Relaxed surfaces of Mg2AgInS4 (Pmn21)

Miller indices refer to the conventional cell with roughly a = 8.2 Å, b = 7.1 Å, c = 6.6 Å. A slab's termination, or an adsorbate's site, needn't be the most stable one. Unless it was free, the lattice is the bulk crystal's, which may come from another functional.

A (110) slab (4 Ag, 4 In, 8 Mg and 16 S atoms), relaxed in r2SCAN:
32
Lattice="6.6235 0 0 0 10.7624 0 0 0 24.1347" pbc="T T F"
S 0.71 2.455 7.123
S 4.204 10.576 7.541
Ag 3.048 1.99 7.741
Mg 6.431 0.467 8.027
S 0.856 6.263 8.496
In 0.086 3.964 8.912
S 4.197 3.896 9.06
Mg 3.136 6.029 9.092
S 0.883 9.917 9.744
In 3.366 10.003 9.741
Mg 0.041 7.691 10.295
S 4.216 7.736 10.34
S 0.924 3.189 11.146
Mg 3.38 3.011 11.205
Ag 0.034 0.812 11.524
S 4.092 0.714 11.616
S 0.78 6.925 12.519
Ag 3.346 6.827 12.611
Mg 0.068 4.628 12.93
S 4.235 4.45 12.988
S 0.905 10.666 13.795
Mg 3.353 10.711 13.84
In 0.055 8.399 14.393
S 4.195 8.484 14.391
Mg 6.447 1.61 15.043
S 0.886 3.744 15.075
In 3.398 3.675 15.222
S 4.168 1.376 15.639
Mg 3.119 7.173 16.108
Ag 6.359 5.649 16.394
S 0.892 7.826 16.593
S 4.022 5.185 17.012

A (010) slab (4 Ag, 4 In, 8 Mg and 16 S atoms), relaxed in r2SCAN:
32
Lattice="6.6235 0 0 0 8.199 0 0 0 26.0344" pbc="T T F"
S 3.864 0 6.982
S 4.123 4.099 7.235
Ag 6.144 0 7.773
In 6.401 4.099 7.869
Mg 3.406 1.941 8.239
Mg 3.406 6.258 8.239
S 0.9 2.046 8.447
S 0.9 6.153 8.447
S 4.241 2.01 10.606
S 4.241 6.189 10.606
Mg 0.069 2.017 10.781
Mg 0.069 6.182 10.781
S 0.928 0 11.813
In 3.413 0 11.769
Ag 3.341 4.099 11.789
S 0.783 4.099 11.879
Ag 0.03 0 14.246
S 4.095 0 14.155
S 4.24 4.099 14.221
In 0.101 4.099 14.265
Mg 3.38 2.083 15.253
Mg 3.38 6.116 15.253
S 0.929 2.09 15.429
S 0.929 6.109 15.429
S 4.212 2.054 17.588
S 4.212 6.145 17.588
Mg 0.094 2.158 17.796
Mg 0.094 6.041 17.796
In 3.09 0 18.165
Ag 2.832 4.099 18.262
S 0.811 0 18.799
S 0.552 4.099 19.052

A (100) slab (4 Ag, 4 In, 8 Mg and 16 S atoms), relaxed in r2SCAN with the first 16 atoms held:
32
Lattice="6.6235 0 0 0 6.9718 0 0 0 28.7945" pbc="T T F"
Mg 3.315 2.314 11.342
S 4.172 4.61 11.299
Mg 0.003 4.657 11.35
S 0.86 2.362 11.392
In 6.621 1.206 13.396
S 4.144 1.276 13.396
S 0.719 5.817 13.396
Ag 3.281 5.812 13.396
Mg 3.315 2.314 15.449
S 0.86 2.362 15.399
Mg 0.003 4.657 15.441
S 4.172 4.61 15.492
S 4.031 1.155 17.495
Ag 6.593 1.16 17.495
S 0.832 5.695 17.495
In 3.31 5.766 17.495
S 0.809 2.213 6.892
S 4.131 4.624 7.257
Mg 3.006 2.515 7.604
Mg 6.459 4.18 7.689
Ag 0.1 1.315 9.118
S 4.08 1.155 9.311
S 0.819 5.714 9.301
In 3.312 5.772 9.276
S 4.183 4.623 19.494
Mg 3.346 2.314 19.583
S 0.893 2.361 19.585
Mg 0.022 4.634 19.569
In 6.335 0.845 21.094
Ag 3.063 6.271 21.092
S 0.703 5.73 21.621
S 4.125 1.449 21.705

A (120) slab (8 Ag, 8 In, 16 Mg and 32 S atoms), relaxed in r2SCAN:
64
Lattice="6.6235 0 0 0 17.8185 0 0 0 26.616" pbc="T T F"
S 4.092 1.423 7.223
S 0.796 3.852 7.451
S 4.21 8.376 7.727
In 6.381 1.721 7.845
Mg 3.075 3.421 8.042
S 0.793 10.984 8.189
Mg 6.422 8.862 8.438
S 3.929 15.411 8.517
Ag 3.175 10.451 8.677
Mg 3.387 17.623 9.009
S 0.873 0.035 9.123
Ag 6.179 15.543 9.356
Mg 0.017 4.839 9.604
S 4.199 4.835 9.563
S 0.88 7.083 9.688
In 3.361 7.217 9.669
In 0.116 11.849 10.351
S 4.251 11.852 10.489
Mg 3.434 14.177 10.48
S 0.977 14.128 10.792
S 4.197 0.884 11.128
Mg 0.035 0.929 11.286
S 0.729 3.301 11.41
Ag 3.296 3.266 11.414
S 4.102 8.03 11.885
Ag 0.046 8.058 11.976
S 0.95 10.434 12.235
Mg 3.401 10.379 12.237
S 4.225 15.025 12.731
Mg 0.055 14.982 12.877
S 0.888 17.301 13.022
In 3.373 17.302 13.011
In 0.061 4.289 13.605
S 4.2 4.29 13.594
Mg 3.367 6.61 13.739
S 0.913 6.566 13.886
Mg 0.09 11.213 14.379
S 4.261 11.157 14.381
Ag 3.357 13.533 14.64
S 0.79 13.562 14.731
S 4.041 0.472 15.206
Ag 6.607 0.506 15.202
Mg 3.347 2.844 15.33
S 0.886 2.888 15.488
S 4.289 7.463 15.824
Mg 0.122 7.414 16.136
S 0.939 9.739 16.127
In 3.428 9.743 16.265
In 0.049 14.374 16.947
S 4.192 14.508 16.928
Mg 3.329 16.752 17.012
S 0.888 16.756 17.053
Ag 2.868 6.048 17.26
S 4.184 3.737 17.493
Mg 0.075 3.968 17.607
Ag 6.486 11.141 17.939
S 0.618 6.18 18.099
Mg 3.11 12.729 18.178
S 4.105 10.607 18.427
Mg 6.387 0.351 18.574
In 3.07 2.051 18.771
S 0.899 13.215 18.889
S 4.107 17.739 19.165
S 0.78 2.349 19.393
